Relaxed structures from a DFT study of EtOH adsorbed on α-quartz SiO2(0001) with 9.7 geminal silanols per nm²

They can include metastable forms and reference structures, such as a clean host or a free molecule. Learned potentials proposed many of the starting structures, and made any amorphous part.

A slab (C2H34O85Si35), relaxed in r2SCAN+rVV10 with the first 56 atoms held:
156
Lattice="12.8783 0 0 -6.4392 11.153 0 0 0 30" pbc="T T F"
O 4.898 0.035 5
H 0.004 0.703 5.009
O 0.299 1.628 5
H 8.283 2.296 5.009
O 8.578 3.221 5
H 3.683 3.89 5.009
O 3.978 4.815 5
H -0.916 5.483 5.009
O -0.621 6.408 5
H 7.363 7.076 5.009
O 7.658 8.001 5
H 2.764 8.669 5.009
O 3.058 9.595 5
H -1.836 10.263 5.009
H 6.634 0.006 5.192
H 2.035 1.599 5.192
H 10.314 3.192 5.192
H 5.714 4.786 5.192
H 1.115 6.379 5.192
H -3.485 7.972 5.192
H 4.794 9.565 5.192
O 7.541 0.274 5.441
O 2.942 1.867 5.441
O -1.658 3.46 5.441
O 6.621 5.053 5.441
O 2.022 6.647 5.441
O -2.578 8.24 5.441
O 5.701 9.833 5.441
Si 4.106 0.968 6.098
Si -0.493 2.562 6.098
Si 7.786 4.155 6.098
Si 3.187 5.748 6.098
Si -1.413 7.341 6.098
Si 6.866 8.935 6.098
Si 2.267 10.528 6.098
O 9.677 0.513 6.697
O 5.077 2.107 6.697
O 0.478 3.7 6.697
O 8.757 5.293 6.697
O 4.157 6.887 6.697
O -0.442 8.48 6.697
O -5.042 10.073 6.697
O -0.869 1.538 7.291
O 7.41 3.131 7.291
O 2.81 4.724 7.291
O -1.789 6.317 7.291
O 6.49 7.911 7.291
O 1.891 9.504 7.291
O -2.709 11.097 7.291
Si 10.744 0.739 7.89
Si 6.144 2.333 7.89
Si 1.545 3.926 7.89
Si -3.054 5.519 7.89
Si 5.224 7.113 7.89
Si 0.625 8.706 7.89
Si -3.974 10.299 7.89
O 6.614 0.913 8.482
O 2.028 2.513 8.492
O 10.327 4.096 8.454
O 5.681 5.691 8.494
O 1.104 7.299 8.513
O -3.511 8.874 8.482
O 4.778 10.473 8.485
O 10.046 1.567 9.083
O 5.466 3.163 9.1
O 0.86 4.765 9.088
O 9.149 6.344 9.1
O 4.543 7.946 9.094
O -0.065 9.553 9.09
O -4.635 11.142 9.102
Si 1.762 1.484 9.71
Si 10.007 3.07 9.657
Si 5.406 4.657 9.706
Si 0.824 6.25 9.714
Si -3.778 7.842 9.696
Si 4.502 9.44 9.695
Si -0.093 11.045 9.705
O 8.538 3.326 10.265
O 4.919 0.138 10.421
O 0.298 1.696 10.367
O 3.949 4.839 10.38
O -0.635 6.462 10.376
O 7.639 8.031 10.357
O 3.051 9.641 10.373
O 7.504 0.13 10.807
O 2.894 1.731 10.841
O -1.766 3.276 10.813
O 6.535 4.901 10.838
O -2.637 8.089 10.815
O 5.646 9.673 10.812
O 1.954 6.452 10.857
Si 7.87 4.222 11.43
Si 4.19 1.061 11.537
Si -0.448 2.623 11.46
Si 3.24 5.739 11.523
Si -1.342 7.404 11.484
Si 6.936 8.971 11.47
Si 2.351 10.591 11.479
O 8.932 5.322 11.942
O 9.869 0.523 11.98
O 0.564 3.774 11.95
O -0.266 8.493 11.991
O -4.855 10.049 11.969
O 5.225 2.155 12.114
O 4.313 6.816 12.055
O 7.51 3.317 12.71
O 3.698 0.196 12.81
O -0.855 1.783 12.783
O 2.774 4.87 12.81
O -1.804 6.581 12.796
O 6.474 8.145 12.778
O 1.894 9.768 12.792
Si 10.778 0.874 13.275
Si 6.271 2.478 13.321
Si 1.438 4.088 13.276
Si -3.061 5.67 13.256
Si 5.25 7.229 13.31
Si 0.649 8.858 13.28
Si -3.974 10.421 13.278
O 6.992 1.179 13.971
H 1.507 1.874 14.002
O -2.324 4.418 13.97
O 1.396 7.622 14.003
O -3.225 9.188 14.011
O 5.083 10.768 13.974
O 1.899 2.767 14.082
O 6.033 6.027 14.051
H 6.546 0.331 14.165
H 10.15 3.548 14.157
O 0.571 5.091 14.236
H 0.979 6.747 14.168
H -3.628 8.311 14.178
H 4.671 9.899 14.162
H -5.908 11.028 14.239
O 1.476 0.123 14.266
H 8.906 1.547 14.287
O 9.859 1.756 14.298
H -0.381 4.891 14.281
H 5.701 5.121 14.252
H 7.929 6.366 14.256
O 8.886 6.56 14.261
H 3.373 7.964 14.285
O 4.329 8.15 14.303
H -1.241 9.573 14.257
O -0.284 9.75 14.289
O 5.584 3.445 14.43
H 4.977 2.96 15.054
H 3.106 2.17 15.262
O 3.952 1.871 15.64
H -1.003 11.095 16.678
H 3.009 0.489 16.847
C 3.765 1.275 16.929
C 5.089 0.706 17.376
H 5.846 1.491 17.43
H 3.403 2.028 17.638
H 4.993 0.254 18.363

A slab (C2H34O85Si35), relaxed in r2SCAN+rVV10 with the first 56 atoms held:
156
Lattice="12.8783 0 0 -6.4392 11.153 0 0 0 30" pbc="T T F"
O 4.898 0.035 5
H 0.004 0.703 5.009
O 0.299 1.628 5
H 8.283 2.296 5.009
O 8.578 3.221 5
H 3.683 3.89 5.009
O 3.978 4.815 5
H -0.916 5.483 5.009
O -0.621 6.408 5
H 7.363 7.076 5.009
O 7.658 8.001 5
H 2.764 8.669 5.009
O 3.058 9.595 5
H -1.836 10.263 5.009
H 6.634 0.006 5.192
H 2.035 1.599 5.192
H 10.314 3.192 5.192
H 5.714 4.786 5.192
H 1.115 6.379 5.192
H -3.485 7.972 5.192
H 4.794 9.565 5.192
O 7.541 0.274 5.441
O 2.942 1.867 5.441
O -1.658 3.46 5.441
O 6.621 5.053 5.441
O 2.022 6.647 5.441
O -2.578 8.24 5.441
O 5.701 9.833 5.441
Si 4.106 0.968 6.098
Si -0.493 2.562 6.098
Si 7.786 4.155 6.098
Si 3.187 5.748 6.098
Si -1.413 7.341 6.098
Si 6.866 8.935 6.098
Si 2.267 10.528 6.098
O 9.677 0.513 6.697
O 5.077 2.107 6.697
O 0.478 3.7 6.697
O 8.757 5.293 6.697
O 4.157 6.887 6.697
O -0.442 8.48 6.697
O -5.042 10.073 6.697
O -0.869 1.538 7.291
O 7.41 3.131 7.291
O 2.81 4.724 7.291
O -1.789 6.317 7.291
O 6.49 7.911 7.291
O 1.891 9.504 7.291
O -2.709 11.097 7.291
Si 10.744 0.739 7.89
Si 6.144 2.333 7.89
Si 1.545 3.926 7.89
Si -3.054 5.519 7.89
Si 5.224 7.113 7.89
Si 0.625 8.706 7.89
Si -3.974 10.299 7.89
O 6.611 0.913 8.484
O 2.025 2.511 8.492
O 10.325 4.096 8.456
O 5.684 5.692 8.495
O 1.104 7.298 8.511
O -3.509 8.874 8.481
O 4.775 10.471 8.481
O 10.051 1.568 9.086
O 5.466 3.165 9.099
O 0.863 4.765 9.09
O 9.149 6.345 9.099
O 4.542 7.946 9.094
O -0.064 9.552 9.091
O -4.637 11.14 9.101
Si 1.759 1.482 9.709
Si 10.013 3.07 9.662
Si 5.41 4.657 9.707
Si 0.828 6.251 9.714
Si -3.776 7.843 9.695
Si 4.501 9.44 9.693
Si -0.094 11.044 9.706
O 8.546 3.32 10.277
O 4.917 0.131 10.424
O 0.297 1.69 10.369
O 3.955 4.844 10.383
O -0.631 6.46 10.377
O 7.641 8.034 10.356
O 3.052 9.643 10.375
O 7.503 0.13 10.809
O 2.893 1.728 10.838
O -1.754 3.283 10.812
O 6.542 4.898 10.838
O -2.635 8.088 10.813
O 5.648 9.679 10.805
O 1.96 6.458 10.853
Si 7.872 4.218 11.438
Si 4.19 1.063 11.534
Si -0.442 2.622 11.465
Si 3.247 5.75 11.522
Si -1.339 7.404 11.483
Si 6.938 8.98 11.464
Si 2.351 10.593 11.48
O 8.934 5.319 11.949
O 9.867 0.527 11.983
O 0.584 3.76 11.956
O -0.264 8.494 11.987
O -4.852 10.062 11.954
O 5.226 2.157 12.105
O 4.322 6.828 12.05
O 7.505 3.314 12.717
O 3.699 0.209 12.819
O -0.859 1.789 12.787
O 2.78 4.887 12.812
O -1.802 6.583 12.796
O 6.479 8.164 12.777
O 1.892 9.773 12.794
Si 10.775 0.879 13.278
Si 6.25 2.494 13.326
Si 1.455 4.088 13.28
Si -3.059 5.675 13.261
Si 5.26 7.239 13.307
Si 0.649 8.859 13.278
Si -3.98 10.428 13.269
O 6.95 1.199 14.007
H 1.579 1.878 14.047
O -2.322 4.425 13.98
O 6.048 6.039 14.041
O 1.391 7.623 14.006
O -3.233 9.194 14.002
O 5.082 10.776 13.978
H 6.533 0.325 14.148
O 1.951 2.784 14.094
H 10.152 3.556 14.168
O 0.576 5.085 14.236
H 5.719 5.126 14.23
H 0.977 6.748 14.17
H -3.634 8.316 14.17
H 4.675 9.905 14.167
H -5.908 11.054 14.237
O 1.479 0.141 14.255
H 8.902 1.557 14.292
O 9.855 1.762 14.3
H -0.375 4.88 14.282
H 7.93 6.376 14.257
O 8.889 6.571 14.26
H 3.383 7.965 14.295
O 4.337 8.158 14.302
H -1.243 9.561 14.255
O -0.289 9.758 14.279
O 5.551 3.478 14.401
H 4.903 3.122 15.093
H 4.271 0.631 15.376
H 3.059 2.623 15.493
O 3.846 2.548 16.067
C 4.098 1.155 16.325
H 6.179 1.497 16.744
H 3.213 0.713 16.792
C 5.306 1.047 17.22
H -0.908 11.151 17.418
H 5.128 1.553 18.169

A slab (C2H34O85Si35), relaxed in r2SCAN+rVV10 with the first 56 atoms held:
156
Lattice="12.8783 0 0 -6.4392 11.153 0 0 0 30" pbc="T T F"
O 4.898 0.035 5
H 0.004 0.703 5.009
O 0.299 1.628 5
H 8.283 2.296 5.009
O 8.578 3.221 5
H 3.683 3.89 5.009
O 3.978 4.815 5
H -0.916 5.483 5.009
O -0.621 6.408 5
H 7.363 7.076 5.009
O 7.658 8.001 5
H 2.764 8.669 5.009
O 3.058 9.595 5
H -1.836 10.263 5.009
H 6.634 0.006 5.192
H 2.035 1.599 5.192
H 10.314 3.192 5.192
H 5.714 4.786 5.192
H 1.115 6.379 5.192
H -3.485 7.972 5.192
H 4.794 9.565 5.192
O 7.541 0.274 5.441
O 2.942 1.867 5.441
O -1.658 3.46 5.441
O 6.621 5.053 5.441
O 2.022 6.647 5.441
O -2.578 8.24 5.441
O 5.701 9.833 5.441
Si 4.106 0.968 6.098
Si -0.493 2.562 6.098
Si 7.786 4.155 6.098
Si 3.187 5.748 6.098
Si -1.413 7.341 6.098
Si 6.866 8.935 6.098
Si 2.267 10.528 6.098
O 9.677 0.513 6.697
O 5.077 2.107 6.697
O 0.478 3.7 6.697
O 8.757 5.293 6.697
O 4.157 6.887 6.697
O -0.442 8.48 6.697
O -5.042 10.073 6.697
O -0.869 1.538 7.291
O 7.41 3.131 7.291
O 2.81 4.724 7.291
O -1.789 6.317 7.291
O 6.49 7.911 7.291
O 1.891 9.504 7.291
O -2.709 11.097 7.291
Si 10.744 0.739 7.89
Si 6.144 2.333 7.89
Si 1.545 3.926 7.89
Si -3.054 5.519 7.89
Si 5.224 7.113 7.89
Si 0.625 8.706 7.89
Si -3.974 10.299 7.89
O 6.61 0.912 8.484
O 2.025 2.511 8.493
O 10.327 4.096 8.454
O 5.683 5.692 8.496
O 1.104 7.298 8.512
O -3.509 8.874 8.481
O 4.774 10.47 8.479
O 10.052 1.568 9.087
O 5.466 3.165 9.099
O 0.863 4.766 9.09
O 9.15 6.344 9.1
O 4.541 7.946 9.094
O -0.065 9.552 9.09
O -4.637 11.141 9.101
Si 1.759 1.482 9.709
Si 10.014 3.071 9.661
Si 5.41 4.657 9.708
Si 0.829 6.251 9.715
Si -3.777 7.842 9.694
Si 4.501 9.44 9.692
Si -0.094 11.044 9.706
O 8.547 3.322 10.274
O 4.917 0.13 10.425
O 0.298 1.69 10.371
O 3.955 4.843 10.385
O -0.63 6.459 10.378
O 7.639 8.031 10.354
O 3.052 9.643 10.376
O 7.503 0.131 10.808
O 2.893 1.727 10.839
O -1.753 3.284 10.812
O 6.542 4.896 10.839
O -2.635 8.088 10.812
O 5.649 9.681 10.802
O 1.961 6.458 10.854
Si 7.873 4.216 11.438
Si 4.191 1.062 11.535
Si -0.442 2.623 11.465
Si 3.247 5.749 11.524
Si -1.339 7.404 11.483
Si 6.939 8.98 11.461
Si 2.351 10.594 11.48
O -4.847 10.06 11.947
O 9.866 0.529 11.983
O 0.586 3.759 11.958
O 8.933 5.318 11.951
O -0.264 8.495 11.987
O 5.227 2.156 12.104
O 4.323 6.827 12.052
O 7.508 3.308 12.715
O 3.699 0.211 12.821
O -0.861 1.791 12.788
O 2.78 4.886 12.814
O -1.803 6.585 12.796
O 6.478 8.169 12.776
O 1.89 9.776 12.795
Si 10.773 0.882 13.279
Si 6.249 2.497 13.327
Si 1.453 4.091 13.284
Si -3.06 5.677 13.262
Si 5.26 7.243 13.307
Si 0.647 8.861 13.278
Si -3.982 10.429 13.265
O 6.94 1.205 14.021
H 1.579 1.88 14.045
O -2.324 4.428 13.983
O 6.05 6.046 14.045
O 1.391 7.627 14.005
O -3.239 9.197 14.005
O 5.081 10.779 13.979
O 1.941 2.789 14.107
O 1.471 0.144 14.242
H 6.523 0.331 14.156
H 10.15 3.559 14.17
O 0.574 5.092 14.234
H 5.725 5.129 14.227
H 0.977 6.751 14.17
H -3.639 8.317 14.171
H 4.674 9.907 14.166
H -5.916 11.056 14.222
H 8.901 1.559 14.299
O 9.854 1.764 14.302
H -0.377 4.886 14.283
H 7.928 6.38 14.256
O 8.886 6.575 14.259
H 3.382 7.969 14.293
O 4.336 8.163 14.3
H -1.245 9.562 14.254
O -0.292 9.759 14.278
O 5.548 3.493 14.39
H 4.898 3.14 15.081
H 4.141 0.615 15.463
H 3.05 2.642 15.522
O 3.855 2.584 16.071
C 4.096 1.203 16.388
H 5.086 1.176 16.846
H 2.058 0.694 16.854
C 3.043 0.655 17.321
H -3.181 10.765 17.559
H 3.017 1.228 18.248

A slab (C2H34O85Si35), relaxed in r2SCAN+rVV10 with the first 56 atoms held:
156
Lattice="12.8783 0 0 -6.4392 11.153 0 0 0 30" pbc="T T F"
O 4.898 0.035 5
H 0.004 0.703 5.009
O 0.299 1.628 5
H 8.283 2.296 5.009
O 8.578 3.221 5
H 3.683 3.89 5.009
O 3.978 4.815 5
H -0.916 5.483 5.009
O -0.621 6.408 5
H 7.363 7.076 5.009
O 7.658 8.001 5
H 2.764 8.669 5.009
O 3.058 9.595 5
H -1.836 10.263 5.009
H 6.634 0.006 5.192
H 2.035 1.599 5.192
H 10.314 3.192 5.192
H 5.714 4.786 5.192
H 1.115 6.379 5.192
H -3.485 7.972 5.192
H 4.794 9.565 5.192
O 7.541 0.274 5.441
O 2.942 1.867 5.441
O -1.658 3.46 5.441
O 6.621 5.053 5.441
O 2.022 6.647 5.441
O -2.578 8.24 5.441
O 5.701 9.833 5.441
Si 4.106 0.968 6.098
Si -0.493 2.562 6.098
Si 7.786 4.155 6.098
Si 3.187 5.748 6.098
Si -1.413 7.341 6.098
Si 6.866 8.935 6.098
Si 2.267 10.528 6.098
O 9.677 0.513 6.697
O 5.077 2.107 6.697
O 0.478 3.7 6.697
O 8.757 5.293 6.697
O 4.157 6.887 6.697
O -0.442 8.48 6.697
O -5.042 10.073 6.697
O -0.869 1.538 7.291
O 7.41 3.131 7.291
O 2.81 4.724 7.291
O -1.789 6.317 7.291
O 6.49 7.911 7.291
O 1.891 9.504 7.291
O -2.709 11.097 7.291
Si 10.744 0.739 7.89
Si 6.144 2.333 7.89
Si 1.545 3.926 7.89
Si -3.054 5.519 7.89
Si 5.224 7.113 7.89
Si 0.625 8.706 7.89
Si -3.974 10.299 7.89
O 6.633 0.911 8.468
O 2.012 2.505 8.489
O 10.298 4.104 8.497
O 5.691 5.691 8.484
O 1.099 7.287 8.486
O -3.505 8.879 8.486
O 4.784 10.476 8.489
O 10.061 1.576 9.091
O 5.467 3.162 9.098
O 0.866 4.76 9.095
O 9.14 6.36 9.093
O 4.556 7.953 9.099
O -0.064 9.537 9.089
O -4.653 11.132 9.097
Si 1.735 1.473 9.701
Si 10.023 3.065 9.705
Si 5.423 4.658 9.698
Si 0.827 6.254 9.697
Si -3.774 7.853 9.704
Si 4.518 9.448 9.707
Si -0.102 11.035 9.676
O 4.874 0.114 10.315
O 0.28 1.671 10.372
O 8.567 3.274 10.374
O 3.967 4.856 10.368
O -0.625 6.458 10.373
O 7.667 8.079 10.404
O 3.061 9.661 10.375
O 7.459 0.104 10.816
O 2.869 1.711 10.83
O -1.718 3.291 10.833
O 6.565 4.899 10.818
O 1.97 6.489 10.817
O -2.622 8.089 10.815
O 5.657 9.691 10.83
Si 4.188 1.032 11.453
Si -0.428 2.591 11.5
Si 7.861 4.214 11.484
Si 3.264 5.798 11.48
Si -1.329 7.403 11.48
Si 6.95 9.015 11.518
Si 2.333 10.599 11.473
O 9.802 0.579 11.967
O 5.254 2.13 11.96
O 0.646 3.681 12.011
O 8.935 5.304 11.991
O 4.343 6.882 11.982
O -0.256 8.495 11.984
O -4.866 10.102 12.055
O 3.791 0.163 12.752
O -0.882 1.749 12.8
O 7.404 3.388 12.797
O 2.806 4.97 12.79
O -1.782 6.577 12.794
O 6.477 8.168 12.809
O 1.902 9.762 12.791
Si 10.711 0.888 13.277
Si 6.15 2.48 13.266
Si 1.564 4.061 13.29
Si -3.029 5.668 13.279
Si 5.24 7.246 13.285
Si 0.657 8.85 13.274
Si -3.893 10.447 13.308
O 6.883 1.23 13.985
O 2.318 2.833 14.023
O -2.292 4.429 14.008
O 5.992 6.002 13.998
O 1.399 7.595 13.981
O -3.181 9.171 14.013
O 4.868 10.756 14.025
H -3.595 8.292 14.14
H 4.473 9.867 14.093
H 6.478 0.358 14.162
H 1.94 1.948 14.221
H 10.186 3.545 14.162
H 5.582 5.131 14.176
H 0.988 6.725 14.161
H 3.32 7.887 14.243
H 8.866 1.657 14.278
O 9.819 1.854 14.263
H 4.263 3.183 14.256
O 5.219 3.373 14.273
H -0.316 4.783 14.27
O 0.64 4.971 14.291
H 7.966 6.394 14.265
O 8.923 6.575 14.283
O 4.271 8.1 14.291
H -1.223 9.53 14.274
O -0.27 9.732 14.295
O 1.761 0.234 14.378
H -5.275 10.887 14.985
O 7.093 9.62 16.055
H 5.092 9.569 16.35
H 12.229 0.8 16.441
H -5.002 9.495 16.599
C 5.967 9.867 16.924
C 12.322 0.169 17.326
H 6.039 9.211 17.795
H 0.327 0.479 17.889
H 11.444 0.338 17.953
